Relaxed surfaces of HfCo3 (R-3m)

Miller indices refer to the conventional cell with roughly a = 4.8 Å, c = 23.2 Å. A slab's termination, or an adsorbate's site, needn't be the most stable one. Unless it was free, the lattice is the bulk crystal's, which may come from another functional.

A (0001) slab (18 Co and 6 Hf atoms, net moment 22.9 μB), relaxed in r2SCAN with the first 11 atoms held:
24
Lattice="4.8015 0 0 -2.4008 4.1582 0 0 0 28.8214" pbc="T T F"
Co 1.206 0.697 11.425
Co 3.595 0.697 11.425
Co 2.401 2.765 11.425
Co 0 0 13.342
Hf 0 2.772 13.397
Co 2.401 1.386 13.452
Co 1.194 0.69 15.369
Co 3.607 0.69 15.369
Co 2.401 2.779 15.369
Hf 0 2.772 16.705
Co 0 0 17.332
Co -1.191 2.085 7.545
Co 1.191 2.085 7.545
Co 0 4.147 7.545
Hf 0 0 8.776
Co 2.401 1.386 9.5
Hf 0 2.772 10.076
Hf 2.401 1.386 17.884
Co 0 1.386 19.343
Co -1.2 3.465 19.343
Co 1.2 3.465 19.343
Hf 2.401 1.386 20.982
Co 0 0 21.289
Co 0 2.772 21.277

A (01-12) slab (27 Co and 9 Hf atoms, net moment 35 μB), relaxed in r2SCAN:
36
Lattice="4.8015 0 0 0 8.3432 0 0 0 25.4953" pbc="T T F"
Co 1.152 2.538 7.594
Co 3.65 2.538 7.594
Co 2.401 0.412 7.692
Hf 0 5.267 7.721
Co 2.401 6.538 8.177
Co 2.401 4.199 8.685
Hf 0 8.332 8.944
Co 2.401 1.844 9.511
Hf 0 3.146 9.894
Co 1.192 5.781 10.089
Co 3.609 5.781 10.089
Co 2.401 7.89 10.272
Co 0 7.387 11.424
Co 1.192 1.175 11.458
Co 3.609 1.175 11.458
Hf 2.401 3.854 11.655
Co 0 5.106 12.08
Co 0 2.79 12.748
Hf 2.401 6.962 12.748
Co 0 0.474 13.415
Hf 2.401 1.726 13.84
Co 1.192 4.405 14.038
Co 3.609 4.405 14.038
Co 0 6.536 14.072
Co 2.401 6.033 15.224
Co 1.192 8.142 15.407
Co 3.609 8.142 15.407
Hf 0 2.434 15.601
Co 2.401 3.736 15.984
Hf 0 5.591 16.552
Co 2.401 1.381 16.81
Co 2.401 7.385 17.318
Hf 0 0.313 17.774
Co 2.401 5.167 17.803
Co 1.152 3.042 17.902
Co 3.65 3.042 17.902

A (10-11) slab (54 Co and 18 Hf atoms, net moment 72.2 μB), relaxed in r2SCAN:
72
Lattice="8.3432 0 0 2.7633 9.1969 0 0 0 27.2856" pbc="T T F"
Co 7.243 2.552 7.807
Co 8.715 7.584 7.852
Hf 5.143 0.856 8.014
Hf 11.082 9.141 7.981
Hf 6.687 5.5 8.111
Co 2.559 0.467 9.124
Co 1 2.264 9.05
Co 3.316 2.728 9.099
Co 4.041 5.031 9.097
Co 2.367 6.712 9.102
Co 4.656 7.327 9.112
Co 5.636 3.293 9.339
Co 6.933 7.905 9.386
Co 7.185 1.554 9.915
Co 7.863 3.937 9.873
Co 8.552 6.183 9.888
Co 9.253 8.499 9.939
Co 1.878 4.432 10.152
Co 3.276 9.001 10.423
Hf 4.5 1.141 10.95
Hf 5.872 5.742 10.982
Co 3.987 3.816 11.19
Co 5.377 8.389 11.241
Hf 1.417 2.114 11.652
Hf 2.766 6.607 11.685
Co 8.574 4.941 11.941
Co 7.178 0.345 11.989
Hf 6.612 3.016 12.158
Hf 8.004 7.621 12.19
Co 2.319 4.263 12.873
Co 3.717 8.905 12.92
Co 3.938 2.579 13.243
Co 3.241 0.283 13.266
Co 4.606 4.876 13.275
Co 5.312 7.172 13.3
Co 5.553 0.838 13.643
Co 6.935 5.437 13.643
Co 7.865 1.394 14.02
Co 8.558 3.702 13.986
Co 9.263 5.998 14.011
Co 9.932 8.294 14.042
Co 1.81 1.968 14.365
Co 3.207 6.611 14.412
Hf 5.865 3.252 15.096
Hf 7.257 7.857 15.128
Co 3.928 1.331 15.297
Co 5.296 5.933 15.345
Hf 2.761 4.266 15.601
Hf 4.109 8.759 15.634
Co 8.493 2.485 16.045
Co 9.883 7.057 16.096
Hf 6.606 0.536 16.336
Hf 7.998 5.132 16.303
Co 2.25 1.872 16.862
Co 3.648 6.442 17.134
Co 4.617 2.374 17.347
Co 3.922 0.123 17.37
Co 5.318 4.69 17.397
Co 6.007 6.937 17.412
Co 6.937 2.969 17.899
Co 8.234 7.581 17.946
Co 8.548 1.21 18.162
Co 9.214 3.546 18.173
Co 3.159 4.162 18.184
Co 9.829 5.843 18.189
Co 10.554 8.145 18.187
Co 4.526 8.609 18.236
Hf 7.183 5.373 19.174
Hf 5.964 0.821 19.272
Hf 2.788 1.733 19.305
Co 5.154 3.29 19.434
Co 6.627 8.322 19.478

A (01-15) slab (72 Co and 24 Hf atoms, net moment 94.7 μB), relaxed in r2SCAN:
96
Lattice="9.6031 0 0 2.4008 10.4859 0 0 0 27.4823" pbc="T T F"
Co 5.913 7.658 7.749
Co 8.489 7.654 7.75
Co 3.582 7.702 7.855
Co 10.816 7.7 7.867
Hf 2.397 10.275 7.995
Hf 4.796 5.313 8.382
Hf 9.615 5.307 8.378
Co 4.856 9.506 8.698
Co 9.54 9.517 8.691
Co 2.281 1.492 8.782
Co 7.327 1.529 8.796
Co 2.404 3.778 8.95
Co 7.206 3.832 8.951
Co 2.404 6.161 9.223
Co 7.201 6.254 9.178
Co 7.204 8.713 9.509
Hf 4.8 2.454 9.613
Hf 9.607 2.511 9.699
Co 2.404 8.479 9.805
Co 1.215 0.086 10.411
Co 3.612 0.149 10.396
Co 8.387 0.09 10.401
Co 5.988 0.152 10.393
Hf 4.87 7.641 10.649
Hf 9.541 7.64 10.644
Co 3.604 4.845 10.794
Co 1.202 4.86 10.812
Co 6.002 4.878 10.777
Co 8.4 4.892 10.792
Hf 2.421 2.514 11.568
Hf 7.181 2.534 11.557
Co 2.399 6.811 11.704
Co 7.212 6.797 11.739
Co 7.201 9.2 11.92
Co 2.4 9.202 11.993
Co 4.801 1.135 12.195
Co 9.601 1.123 12.186
Co 4.806 3.533 12.406
Co 9.597 3.531 12.409
Co 4.802 5.879 12.609
Co 9.604 5.882 12.641
Hf 4.8 10.209 12.83
Hf 9.605 10.209 12.81
Co 3.61 7.797 13.497
Co 5.996 7.812 13.488
Co 8.41 7.82 13.497
Co 10.799 7.802 13.508
Hf 2.426 4.989 13.734
Hf 7.177 4.99 13.748
Co 1.193 2.159 13.985
Co 3.607 2.166 13.994
Co 5.993 2.182 13.985
Co 8.407 2.177 13.974
Hf 2.399 10.256 14.673
Hf 7.204 10.255 14.652
Co 9.602 4.097 14.841
Co 4.801 4.1 14.873
Co 4.797 6.446 15.076
Co 9.609 6.448 15.073
Co 4.802 8.843 15.287
Co 9.605 8.855 15.296
Co 7.203 0.776 15.489
Co 2.402 0.778 15.563
Co 2.391 3.182 15.744
Co 7.204 3.168 15.778
Hf 2.422 7.445 15.925
Hf 7.182 7.465 15.914
Co 1.203 5.087 16.69
Co 3.601 5.101 16.706
Co 5.999 5.134 16.689
Co 8.401 5.119 16.67
Hf 4.733 2.338 16.833
Hf 9.666 2.339 16.838
Co 3.615 9.826 17.089
Co 5.991 9.83 17.086
Co 8.388 9.893 17.071
Co 10.819 9.889 17.081
Co 7.199 1.5 17.677
Hf 9.599 7.468 17.783
Hf 4.803 7.525 17.869
Co 2.399 1.266 17.974
Co 2.402 3.724 18.304
Co 7.199 3.818 18.26
Co 2.397 6.147 18.531
Co 7.199 6.201 18.532
Co 2.276 8.449 18.686
Co 7.322 8.487 18.7
Co 4.747 0.472 18.784
Co 9.667 0.462 18.792
Hf 4.807 4.665 19.1
Hf 9.591 4.671 19.104
Hf 9.607 10.189 19.488
Co 6.021 2.277 19.627
Co 8.39 2.279 19.615
Co 1.114 2.325 19.732
Co 3.69 2.321 19.733

A (02-21) slab (45 Co and 15 Hf atoms, net moment 58.9 μB), relaxed in r2SCAN with the first 20 atoms held:
60
Lattice="4.8015 0 0 -2.4008 15.7993 0 0 0 25.0055" pbc="T T F"
Hf 0 15.435 10.607
Co 0 1.6 10.773
Co -1.206 9.499 10.783
Co 1.206 9.499 10.783
Hf 2.401 2.93 10.897
Co 2.401 7.419 11.292
Co 2.401 11.393 11.642
Co 2.401 15.368 11.992
Hf 0 4.058 12.388
Co 2.401 5.387 12.512
Co -1.206 13.288 12.501
Co 1.206 13.288 12.501
Hf 0 7.352 12.678
Co 2.401 9.318 12.844
Co 1.206 1.417 12.854
Co 3.595 1.417 12.854
Hf 0 10.647 12.968
Co 0 15.136 13.363
Co 2.401 3.311 13.713
Co 2.401 7.286 14.063
Co 0 11.656 7.793
Co 0 15.628 8.068
Hf 2.401 4.407 8.27
Co -1.221 13.631 8.342
Co 1.221 13.631 8.342
Co 0 5.898 8.429
Co 1.211 1.838 8.662
Co 3.59 1.838 8.662
Co 0 9.545 8.652
Hf 2.401 7.735 8.836
Hf 2.401 11.041 8.77
Co 2.401 15.585 9.153
Co 0 3.746 9.38
Co 0 7.604 9.958
Hf 0 12.133 10.309
Co 1.216 5.523 10.437
Co 3.586 5.523 10.437
Co 2.401 13.454 10.427
Hf 2.401 11.789 14.484
Co 1.206 5.188 14.615
Co 3.595 5.188 14.615
Co 0 13.08 14.573
Hf 2.401 15.093 14.675
Co 2.401 1.26 14.937
Co -1.222 9.188 14.927
Co 1.222 9.188 14.927
Hf 0 2.573 15.025
Co 0 7.155 15.357
Co 0 10.96 15.992
Co 0 14.959 16.138
Hf 2.401 3.708 16.541
Hf 2.401 6.992 16.515
Co 0 5.131 16.639
Co -1.207 12.89 16.689
Co 1.207 12.89 16.689
Co 1.176 1.131 16.943
Co 3.626 1.131 16.943
Co 0 8.793 16.936
Hf 2.401 10.322 17.105
Co 2.401 14.875 17.245

A (01-18) slab (45 Co and 15 Hf atoms, net moment 58.4 μB), relaxed in r2SCAN:
60
Lattice="4.8015 0 0 0 13.5972 0 0 0 26.3205" pbc="T T F"
Co 2.401 1.254 7.822
Co 0 11.105 7.783
Hf 0 5.024 8.02
Co 1.174 7.509 7.969
Co 3.627 7.509 7.969
Co 2.401 3.486 8.232
Hf 0 1.93 8.614
Hf 2.401 10.18 8.685
Co 1.247 12.943 8.712
Co 3.554 12.943 8.712
Co 2.401 5.706 9.01
Co 0 9.089 9.165
Co 2.401 7.838 9.984
Co 0 11.336 10.024
Co 1.197 4.03 10.265
Co 3.605 4.03 10.265
Hf 2.401 1.549 10.407
Co 0 0.028 10.712
Hf 0 6.782 10.756
Hf 2.401 12.198 11.129
Co 1.206 9.652 11.185
Co 3.596 9.652 11.185
Co 0 2.303 11.49
Co 2.401 5.688 11.607
Co 0 4.485 12.321
Co 2.401 7.92 12.374
Co 1.187 0.628 12.745
Co 3.615 0.628 12.745
Hf 0 11.729 12.91
Hf 2.401 3.424 13.16
Co 2.401 10.222 13.16
Hf 0 8.716 13.41
Co 1.187 6.22 13.576
Co 3.615 6.22 13.576
Co 2.401 12.525 13.947
Co 0 2.363 14
Co 2.401 1.16 14.714
Co 0 4.544 14.831
Co 1.206 10.793 15.136
Co 3.596 10.793 15.136
Hf 2.401 8.247 15.191
Hf 0 0.066 15.565
Co 0 6.819 15.608
Hf 2.401 5.298 15.914
Co 1.197 2.818 16.056
Co 3.605 2.818 16.056
Co 0 9.109 16.296
Co 2.401 12.607 16.337
Co 0 11.355 17.155
Co 2.401 1.142 17.311
Co 1.247 7.501 17.609
Co 3.554 7.501 17.609
Hf 2.401 10.265 17.636
Hf 0 4.918 17.706
Co 2.401 3.362 18.088
Hf 0 1.824 18.301
Co 1.174 12.936 18.351
Co 3.627 12.936 18.351
Co 2.401 5.594 18.498
Co 0 9.34 18.537

A (11-26) slab (54 Co and 18 Hf atoms, net moment 70.7 μB), relaxed in r2SCAN:
72
Lattice="8.3165 0 0 2.7722 9.2184 0 0 0 27.2913" pbc="T T F"
Co 8.297 2.947 7.692
Hf 4.103 4.22 8.188
Co 6.24 2.329 8.477
Co 1.462 4.599 8.5
Co 4.924 6.937 8.532
Co 2.041 2.303 8.582
Co 9.059 6.955 8.565
Co 5.677 9.096 8.697
Co 8.169 9.092 8.676
Hf 7.012 5.204 8.774
Hf 2.777 9.189 8.818
Co 4.152 1.751 9.478
Co 2.823 6.284 9.466
Hf 8.305 2.85 10.248
Co 5.554 3.384 10.489
Co 4.898 5.662 10.509
Co 2.102 1.035 10.571
Co 6.213 1.052 10.552
Co 8.999 5.694 10.559
Co 4.18 7.903 10.59
Co 9.751 7.958 10.625
Hf 6.945 7.904 10.723
Hf 2.78 3.926 10.869
Co 8.31 0.441 11.613
Co 6.951 5.044 11.563
Hf 4.163 1.578 12.286
Co 1.404 2.104 12.607
Co 4.86 4.4 12.581
Co 9.027 4.397 12.596
Hf 2.776 6.741 12.608
Co 4.845 9.017 12.646
Co 9 9.031 12.639
Co 8.326 6.643 12.715
Co 5.508 6.679 12.706
Hf 6.939 2.652 12.948
Co 2.788 3.794 13.624
Co 6.914 8.39 13.667
Hf 8.308 0.314 14.343
Co 4.858 3.168 14.645
Co 4.195 5.505 14.585
Co 9.693 5.541 14.576
Co 5.527 0.862 14.684
Co 9.019 3.153 14.652
Hf 6.927 5.444 14.684
Co 4.842 7.785 14.711
Co 8.992 7.787 14.695
Hf 2.768 1.388 15.006
Co 6.937 2.525 15.678
Co 2.752 7.14 15.728
Hf 6.922 8.258 16.422
Hf 2.758 4.28 16.569
Co 0.717 1.914 16.74
Co 4.828 1.931 16.72
Co 8.268 4.226 16.666
Co 5.522 4.281 16.702
Co 9.021 6.49 16.732
Co 4.804 6.523 16.782
Co 4.149 8.801 16.802
Hf 6.941 0.116 17.043
Co 2.779 1.215 17.813
Co 6.88 5.901 17.825
Hf 6.926 2.995 18.473
Hf 2.69 6.98 18.517
Co 1.533 3.093 18.615
Co 4.026 3.088 18.594
Co 4.889 0.663 18.709
Co 8.96 5.229 18.726
Co 0.691 0.637 18.815
Co 4.779 5.248 18.759
Co 8.241 7.585 18.791
Hf 5.6 7.964 19.103
Co 6.95 0.019 19.599

A (10-14) slab (36 Co and 12 Hf atoms, net moment 47.2 μB), relaxed in r2SCAN with the first 17 atoms held:
48
Lattice="4.8015 0 0 0 9.6262 0 0 0 28.0624" pbc="T T F"
Hf 2.401 9.364 11.703
Co 2.401 3.993 12.096
Co 2.401 6.444 12.056
Co 1.194 2.025 12.631
Co 3.607 2.025 12.631
Co 0 0.023 13.197
Hf 0 4.836 13.197
Co 1.194 7.648 13.764
Co 3.607 7.648 13.764
Co 2.401 3.228 14.339
Co 2.401 5.68 14.299
Hf 2.401 0.309 14.691
Hf 0 2.132 15.102
Co 0 6.388 15.495
Co 0 8.839 15.455
Co 1.206 4.42 16.03
Co 3.595 4.42 16.03
Co 2.401 7.874 7.556
Co 2.401 1.055 7.782
Hf 2.401 4.814 7.963
Hf 0 6.838 8.32
Co 0 1.739 8.621
Co 0 4.071 8.636
Co 1.204 9.248 9.154
Co 3.598 9.248 9.154
Co 2.401 7.218 9.753
Hf 2.401 2.418 9.985
Co 1.201 5.216 10.347
Co 3.6 5.216 10.347
Co 0 0.821 10.887
Co 0 3.306 11.019
Hf 0 7.537 11.264
Hf 2.401 7.148 16.521
Co 2.401 2.424 16.637
Co 1.186 0.403 17.122
Co 3.615 0.403 17.122
Co 0 7.949 17.681
Co 0 5.585 17.768
Hf 0 2.784 18.056
Hf 2.401 4.571 18.727
Co 2.401 8.705 18.657
Co 2.401 1.498 18.904
Co 1.216 6.883 19.457
Co 3.585 6.883 19.457
Hf 0 0.033 19.579
Co 0 4.893 20.037
Co 1.196 2.783 20.35
Co 3.605 2.783 20.35

A (11-20) slab (45 Co and 15 Hf atoms, net moment 58.3 μB), relaxed in r2SCAN with the first 24 atoms held:
60
Lattice="8.3165 0 0 2.7722 7.8692 0 0 0 25.8096" pbc="T T F"
Co 2.076 1.972 11.095
Co 6.234 1.972 11.107
Co 4.855 5.897 11.107
Co 9.013 5.897 11.095
Hf 0 0 12.302
Co 2.772 0.055 12.302
Co 4.165 1.972 12.302
Hf 8.316 3.307 12.302
Co 5.544 3.935 12.302
Hf 2.772 4.562 12.302
Co 6.923 5.897 12.302
Co 8.316 7.814 12.302
Co 2.076 1.972 13.508
Co 6.234 1.972 13.496
Co 4.855 5.897 13.496
Co 9.013 5.897 13.508
Hf 4.158 0 14.702
Co 6.93 0.055 14.702
Co 8.324 1.972 14.702
Hf 4.158 3.307 14.702
Co 1.386 3.935 14.702
Hf 6.93 4.562 14.702
Co 2.765 5.897 14.702
Co 4.158 7.814 14.702
Co 5.445 0.016 7.626
Co 4.136 2.079 7.582
Hf 8.253 3.28 7.581
Hf 2.836 4.589 7.581
Co 6.952 5.79 7.582
Co 5.643 7.853 7.626
Co 5.544 3.935 7.662
Hf 0 0 7.96
Co 2.031 2.008 8.529
Co 9.057 5.861 8.529
Co 6.309 1.946 8.614
Co 4.78 5.923 8.614
Hf 4.158 0 9.942
Co 8.296 1.967 9.922
Hf 4.163 3.271 9.922
Co 1.386 3.935 9.853
Hf 6.926 4.598 9.922
Co 2.793 5.902 9.922
Co 1.473 0.026 10.024
Co 9.615 7.844 10.024
Co 6.259 2.003 15.917
Co 4.83 5.866 15.917
Co 2.037 1.987 15.954
Co 9.052 5.882 15.954
Hf 0 0 16.904
Co 5.418 0.023 17.042
Co 5.671 7.847 17.042
Co 4.12 2.027 17.133
Co 6.968 5.843 17.133
Hf 8.266 3.348 17.163
Co 5.544 3.935 17.209
Hf 2.823 4.522 17.163
Co 1.958 1.862 18.213
Co 6.303 1.852 18.218
Co 4.786 6.017 18.218
Co 9.13 6.007 18.213

A (10-17) slab (36 Co and 12 Hf atoms, net moment 47.6 μB), relaxed in r2SCAN with the first 20 atoms held:
48
Lattice="4.8015 0 0 -2.4008 12.4926 0 0 0 24.8668" pbc="T T F"
Hf 0 0 10.339
Hf 2.401 5.313 10.39
Co -1.206 9.633 10.559
Co 1.206 9.633 10.559
Co 2.401 1.111 11.169
Co 0 4.466 11.422
Co 2.401 7.861 11.649
Co 0 11.256 11.875
Co 0 2.118 12.128
Co 1.206 6.089 12.739
Co 3.595 6.089 12.739
Hf 2.401 10.409 12.908
Hf 2.401 3.23 12.958
Hf 0 8.543 13.009
Co 1.206 0.37 13.178
Co 3.595 0.37 13.178
Co 0 4.341 13.789
Co 2.401 7.696 14.042
Co 0 11.091 14.268
Co 0 1.993 14.495
Co -1.15 11.972 7.516
Co 1.145 11.959 7.514
Hf -0.001 1.856 7.817
Hf 2.399 3.89 7.788
Hf -0.009 9.285 8.087
Co -1.172 6.416 8.165
Co 1.168 6.415 8.164
Co 2.406 1.322 8.616
Co 2.399 10.462 8.639
Co -0.001 4.486 8.813
Co 2.397 8.074 9.153
Co -0.001 11.485 9.53
Co 1.21 2.834 10.084
Co 3.606 2.829 10.093
Hf 0 7.136 10.353
Co 2.427 5.286 14.681
Co -1.182 9.307 15.38
Co 1.198 9.311 15.379
Hf 0.04 6.358 15.453
Hf 2.407 1.255 15.579
Hf 2.405 11.769 15.599
Co 1.194 3.649 15.846
Co 3.656 3.66 15.865
Co 2.416 7.468 16.396
Co 0.002 10.98 16.621
Co 0.016 1.679 16.755
Co 2.385 5.276 17.009
Co 0.011 8.373 17.127

A (11-23) slab (45 Co and 15 Hf atoms, net moment 58.5 μB), relaxed in r2SCAN with the first 23 atoms held:
60
Lattice="8.3165 0 0 -1.3861 8.2273 0 0 0 25.9307" pbc="T T F"
Co 1.386 1.662 10.961
Hf 6.93 2.262 11.144
Co 2.765 3.539 11.533
Co 0.69 7.663 11.53
Co 4.848 7.66 11.542
Co 4.158 5.372 12.093
Hf 6.93 5.425 12.109
Co 1.386 5.478 12.125
Co 0.697 3.19 12.675
Co 4.855 3.187 12.687
Co 2.779 7.311 12.684
Hf 0 0.361 13.074
Co 5.544 0.961 13.257
Hf 2.772 1.561 13.44
Co 6.923 2.838 13.829
Co 0.69 6.959 13.838
Co 4.848 6.963 13.826
Co 0 4.672 14.389
Hf 2.772 4.724 14.405
Co 5.544 4.777 14.421
Co 0.697 2.486 14.983
Co 4.855 2.49 14.972
Co 6.937 6.611 14.98
Co 1.475 6.709 7.707
Co 4.037 6.737 7.73
Hf 6.939 6.667 7.947
Co 0.714 4.61 8.147
Co 4.083 0.579 8.214
Co 4.884 4.633 8.155
Hf -0.057 1.803 8.467
Co 5.56 2.332 8.644
Hf 2.825 3.007 8.76
Co 6.274 0.135 9.133
Co 2.004 0.19 9.095
Co 6.956 4.187 9.207
Hf 2.761 6.13 9.942
Co 5.521 6.071 9.948
Co 0.008 6.051 9.97
Co 0.72 3.85 10.357
Co 4.823 3.87 10.392
Co 6.904 8.032 10.383
Hf 4.129 1.07 10.748
Hf 2.768 7.878 15.354
Co 1.391 0.25 15.616
Hf 6.926 0.866 15.725
Co 4.842 6.246 16.149
Co 2.762 2.1 16.182
Co 0.704 6.26 16.204
Co 4.014 4.047 16.636
Hf 6.913 4.022 16.603
Co 1.479 4.031 16.681
Co 0.636 1.789 17.304
Co 4.849 1.854 17.292
Co 2.733 5.941 17.409
Hf 6.832 7.169 17.665
Co 4.097 7.831 17.7
Hf 2.785 0.088 17.979
Co 6.894 1.485 18.243
Co 5.132 5.324 18.269
Co 0.298 5.399 18.312

A (1 0 -1 10) slab (45 Co and 15 Hf atoms, net moment 58.8 μB), relaxed in r2SCAN:
60
Lattice="4.8015 0 0 0 15.9388 0 0 0 26.6489" pbc="T T F"
Co 2.401 1.079 7.697
Co 1.184 2.845 8.638
Co 3.618 2.845 8.638
Hf 2.401 5.241 8.559
Co 2.401 15.019 8.793
Co 2.401 7.974 9.223
Hf 0 0.219 9.416
Co 0 4.58 9.613
Hf 2.401 10.6 9.936
Co 2.401 1.351 10.034
Co 1.199 13.218 9.954
Co 3.602 13.218 9.954
Hf 0 8.577 10.235
Co 1.189 6.281 10.634
Co 3.613 6.281 10.634
Co 0 2.515 10.828
Co 0 11.443 10.916
Co 2.401 15.067 10.998
Hf 2.401 3.72 11.378
Co 2.401 8.148 11.533
Co 1.192 0.912 12.084
Co 3.609 0.912 12.084
Hf 0 14.306 12.084
Co 0 4.793 12.176
Hf 2.401 12.419 12.332
Co 1.183 9.948 12.423
Co 3.618 9.948 12.423
Co 2.401 6.053 12.776
Co 0 2.671 13.201
Hf 0 7.232 13.324
Co 2.401 15.202 13.324
Co 0 11.793 13.448
Co 2.401 8.412 13.873
Co 1.183 4.516 14.226
Co 3.618 4.516 14.226
Hf 2.401 2.046 14.317
Co 0 9.671 14.473
Hf 0 0.158 14.564
Co 1.192 13.553 14.564
Co 3.609 13.553 14.564
Co 2.401 6.316 15.116
Hf 2.401 10.744 15.271
Co 0 3.022 15.733
Co 2.401 15.336 15.651
Co 0 11.949 15.821
Co 1.189 8.183 16.015
Co 3.613 8.183 16.015
Hf 0 5.888 16.414
Co 2.401 13.114 16.615
Co 1.199 1.247 16.695
Co 3.602 1.247 16.695
Hf 2.401 3.864 16.713
Co 0 9.884 17.036
Hf 0 14.246 17.233
Co 2.401 6.49 17.426
Co 2.401 15.384 17.856
Co 1.184 11.619 18.011
Co 3.618 11.619 18.011
Hf 2.401 9.224 18.09
Co 2.401 13.385 18.952
